Relaxed crystal structures

CsLiTe2 (I4/mcm), relaxed in r2SCAN:
{"group": "I4/mcm", "cell": {"a": 8.26, "c": 9.378}, "sites": [["Cs", "4a", 0, 0, 0.25], ["Li", "4b", 0, 0.5, 0.25], ["Te", "8h", 0.1212, 0.6212, 0]]}

CsLiSe2 (I4/mcm), relaxed in r2SCAN:
{"group": "I4/mcm", "cell": {"a": 7.798, "c": 8.691}, "sites": [["Cs", "4a", 0, 0, 0.25], ["Li", "4b", 0, 0.5, 0.25], ["Se", "8h", 0.1107, 0.6107, 0]]}

CsK2LiSe4 (I4/mcm), relaxed in r2SCAN:
{"group": "I4/mcm", "cell": {"a": 8.023, "c": 17.74}, "sites": [["Cs", "4a", 0, 0, 0.25], ["Li", "4b", 0, 0.5, 0.25], ["K", "8h", 0.3178, 0.8178, 0], ["Se", "16l", 0.1068, 0.6068, 0.1284]]}

CsK2LiSe4 (Ccce), relaxed in r2SCAN:
{"group": "Ccce", "origin": 1, "cell": {"a": 7.631, "b": 17.377, "c": 8.494}, "sites": [["Cs", "4a", 0, 0, 0], ["Li", "4b", 0, 0, 0.5], ["K", "8h", 0.25, 0.25, 0.3585], ["Se", "16i", 0.1013, 0.1245, 0.6095]]}

Cs2NaLiSe4 (I-42m), relaxed in r2SCAN:
{"group": "I-42m", "cell": {"a": 7.772, "c": 9.237}, "sites": [["Li", "2a", 0, 0, 0], ["Na", "2b", 0, 0, 0.5], ["Cs", "4c", 0, 0.5, 0], ["Se", "8i", 0.1118, 0.1118, 0.2329]]}

Cs2LiBS3 (Pc), relaxed in PBE:
{"group": "Pc", "cell": {"a": 7.364, "b": 8.429, "c": 8.929, "beta": 108.71}, "sites": [["Li", "2a", 0, 0.001, 0], ["B", "2a", 0.9363, 0.1703, 0.2339], ["S", "2a", 0.1376, 0.0264, 0.2854], ["S", "2a", 0.8251, 0.2341, 0.0282], ["S", "2a", 0.8375, 0.239, 0.3866], ["Cs", "2a", 0.0117, 0.5869, 0.2575], ["Cs", "2a", 0.5357, 0.9456, 0.1391]]}

Cs2LiSiS4 (C2/m), relaxed in r2SCAN:
{"group": "C2/m", "cell": {"a": 13.416, "b": 7.192, "c": 12.625, "beta": 125.86}, "sites": [["Si", "4i", 0.0143, 0, 0.124], ["Li", "4i", 0.0053, 0, 0.3382], ["S", "8j", 0.0242, 0.2411, 0.2201], ["S", "4i", 0.1491, 0, 0.0794], ["S", "4i", 0.0989, 0, 0.5631], ["Cs", "4i", 0.3156, 0, 0.9146], ["Cs", "4i", 0.3294, 0, 0.4748]]}

Cs3LiBS4 (C2/m), relaxed in PBE:
{"group": "C2/m", "cell": {"a": 11.404, "b": 6.87, "c": 18.161, "beta": 116.46}, "sites": [["S", "4i", 0.1046, 0, 0.02], ["Li", "4i", 0.9641, 0, 0.8752], ["S", "8j", 0.934, 0.2292, 0.7706], ["B", "4i", 0.9368, 0, 0.719], ["S", "4i", 0.9399, 0, 0.6187], ["Cs", "4i", 0.2343, 0, 0.5955], ["Cs", "4i", 0.2919, 0, 0.8951], ["Cs", "4i", 0.6216, 0, 0.7079]]}

Cs3LiBS4 (C2/m), relaxed in r2SCAN:
{"group": "C2/m", "cell": {"a": 11.217, "b": 6.792, "c": 18.087, "beta": 116.76}, "sites": [["S", "4i", 0.1064, 0, 0.0216], ["Li", "4i", 0.9696, 0, 0.8769], ["S", "8j", 0.9432, 0.2312, 0.7733], ["B", "4i", 0.9426, 0, 0.721], ["S", "4i", 0.9366, 0, 0.6181], ["Cs", "4i", 0.2377, 0, 0.5967], ["Cs", "4i", 0.2975, 0, 0.8954], ["Cs", "4i", 0.6251, 0, 0.7037]]}

Cs3LiBS4 (P-1), relaxed in PBE:
{"group": "P-1", "cell": {"a": 6.905, "b": 8.556, "c": 14.247, "alpha": 87.04, "beta": 105.66, "gamma": 51.55}, "sites": [["S", "2i", 0.2006, 0.9396, 0.0163], ["Li", "2i", 0.9915, -0.0841, 0.862], ["S", "2i", 0.9947, -0.0009, 0.7028], ["S", "2i", 0.9879, 0.6616, 0.8005], ["B", "2i", 0.9927, -0.2148, 0.6907], ["S", "2i", 0.9959, -0.3011, 0.5768], ["Cs", "2i", 0.4282, 0.7699, 0.5556], ["Cs", "2i", 0.6772, 0.5094, 0.897], ["Cs", "2i", 0.3166, 0.2073, 0.7194]]}

Cs3LiBS4 (P-1), relaxed in r2SCAN:
{"group": "P-1", "cell": {"a": 6.891, "b": 8.548, "c": 13.98, "alpha": 88.12, "beta": 105.41, "gamma": 49.8}, "sites": [["S", "2i", 0.2051, 0.9333, 0.017], ["Li", "2i", 0.9918, 0.9156, 0.8603], ["S", "2i", 0.9994, 0.9979, 0.7012], ["S", "2i", 0.994, 0.66, 0.7964], ["B", "2i", 0.9999, 0.7834, 0.6868], ["S", "2i", 1.0043, 0.6975, 0.57], ["Cs", "2i", 0.4511, 0.7522, 0.5562], ["Cs", "2i", 0.6866, 0.507, 0.8969], ["Cs", "2i", 0.3187, 0.2015, 0.7117]]}

Cs3LiBSe4 (P-1), relaxed in PBE:
{"group": "P-1", "cell": {"a": 7.136, "b": 8.919, "c": 14.879, "alpha": 87.37, "beta": 105.54, "gamma": 51.03}, "sites": [["Se", "2i", 0.2198, 0.9354, 0.0163], ["Li", "2i", 0.9923, 0.9121, 0.8631], ["Se", "2i", 0.9896, 0.0058, 0.7021], ["Se", "2i", 0.9857, 0.6554, 0.8002], ["B", "2i", 0.9931, 0.7828, 0.6886], ["Se", "2i", 1.0042, 0.69, 0.5719], ["Cs", "2i", 0.4289, 0.773, 0.5556], ["Cs", "2i", 0.6717, 0.5028, 0.8915], ["Cs", "2i", 0.3244, 0.2022, 0.7174]]}

Cs3LiVS5 (C2/m), relaxed in PBE:
{"group": "C2/m", "cell": {"a": 14.563, "b": 7.203, "c": 13.373, "beta": 96.18}, "sites": [["Cs", "4i", 0.092, 0, 0.1923], ["Cs", "4i", 0.356, 0, 0.5387], ["Cs", "4i", 0.3692, 0, 0.0962], ["Li", "4i", 0.1064, 0, 0.6195], ["V", "4i", 0.2396, 0, 0.7936], ["S", "4i", 0.0521, 0, 0.4484], ["S", "4i", 0.1635, 0, 0.9231], ["S", "4i", 0.3867, 0, 0.8352], ["S", "8j", 0.2023, 0.241, 0.7006]]}

Cs3LiVS5 (P-1), relaxed in r2SCAN:
{"group": "P-1", "cell": {"a": 7.95, "b": 7.156, "c": 13.357, "alpha": 90.05, "beta": 93.99, "gamma": 62.53}, "sites": [["Cs", "2i", 0.1829, 0.9109, 0.1926], ["Cs", "2i", 0.7086, 0.6404, 0.5351], ["Cs", "2i", 0.7418, 0.6262, 0.0906], ["Li", "2i", 0.2066, 0.8995, 0.6205], ["V", "2i", 0.4712, 0.7654, 0.7941], ["S", "2i", 0.1114, 0.9497, 0.4498], ["S", "2i", 0.3199, 0.8427, 0.9272], ["S", "2i", 0.7724, 0.6118, 0.8287], ["S", "2i", 0.3926, 0.0465, 0.7029], ["S", "2i", 0.394, 0.5629, 0.7033]]}
